Relaxed crystal structures

CsAgCdSe2 (Cmme), relaxed in r2SCAN+rVV10:
{"group": "Cmme", "cell": {"a": 6.444, "b": 14.562, "c": 6.434}, "sites": [["Cs", "4g", 0, 0.25, 0.2321], ["Ag", "4c", 0, 0, 0], ["Cd", "4b", 0.25, 0, 0.5], ["Se", "8m", 0, 0.1141, 0.7151]]}

CsBiSe2 (R-3m), relaxed in r2SCAN+rVV10:
{"group": "R-3m", "cell": {"a": 4.304, "c": 25.077}, "sites": [["Cs", "3a", 0, 0, 0], ["Bi", "3b", 0, 0, 0.5], ["Se", "6c", 0, 0, 0.2315]]}

Cs2TeSe4 (Cmcm), relaxed in r2SCAN+rVV10:
{"group": "Cmcm", "cell": {"a": 8.839, "b": 11.722, "c": 9.435}, "sites": [["Cs", "4c", 0, 0.4287, 0.25], ["Cs", "4c", 0, 0.7734, 0.25], ["Te", "4c", 0, 0.1004, 0.25], ["Se", "16h", 0.2269, 0.0967, 0.037]]}

Cs2TeSe2S2 (C2/m), relaxed in r2SCAN+rVV10:
{"group": "C2/m", "cell": {"a": 11.699, "b": 8.652, "c": 9.212, "beta": 88.22}, "sites": [["Cs", "4i", 0.4255, 0, 0.2622], ["Cs", "4i", 0.7688, 0, 0.2669], ["Te", "4i", 0.0958, 0, 0.2513], ["Se", "8j", 0.0969, 0.2307, 0.0351], ["S", "8j", 0.0844, 0.2215, 0.4621]]}

Cs4Te2Se3S (P21/m), relaxed in r2SCAN+rVV10:
{"group": "P2_1/m", "cell": {"a": 15.711, "b": 10.595, "c": 4.487, "beta": 89.82}, "sites": [["Cs", "4f", 0.1277, 0.9488, 0.2186], ["Cs", "4f", 0.6247, 0.954, 0.2872], ["Te", "2e", 0.1256, 0.25, 0.6452], ["Te", "2e", 0.6303, 0.25, 0.8581], ["Se", "2e", -0.0017, 0.25, 0.2786], ["Se", "2e", 0.2499, 0.25, 0.2592], ["Se", "2e", 0.4995, 0.25, 0.2091], ["S", "2e", 0.7465, 0.25, 0.2184]]}

Cs4Te2Se3S (Pc), relaxed in r2SCAN+rVV10:
{"group": "Pn", "cell": {"a": 7.96, "b": 11.518, "c": 8.24, "beta": 89.61}, "sites": [["Cs", "2a", 0.005, 0.1751, 0.835], ["Cs", "2a", -0.0018, 0.6536, 0.1377], ["Cs", "2a", 0.509, 0.6807, 0.8424], ["Cs", "2a", 0.5008, 0.1498, 0.1381], ["Te", "2a", 0.9907, 0.9713, 0.1854], ["Se", "2a", 0.2403, 0.9161, 1.0005], ["S", "2a", 0.7635, 0.9194, 0.0069], ["Te", "2a", 0.5037, 0.4702, 0.1896], ["Se", "2a", 0.7487, 0.413, 1.0012], ["Se", "2a", 0.2586, 0.4184, 1.0018]]}
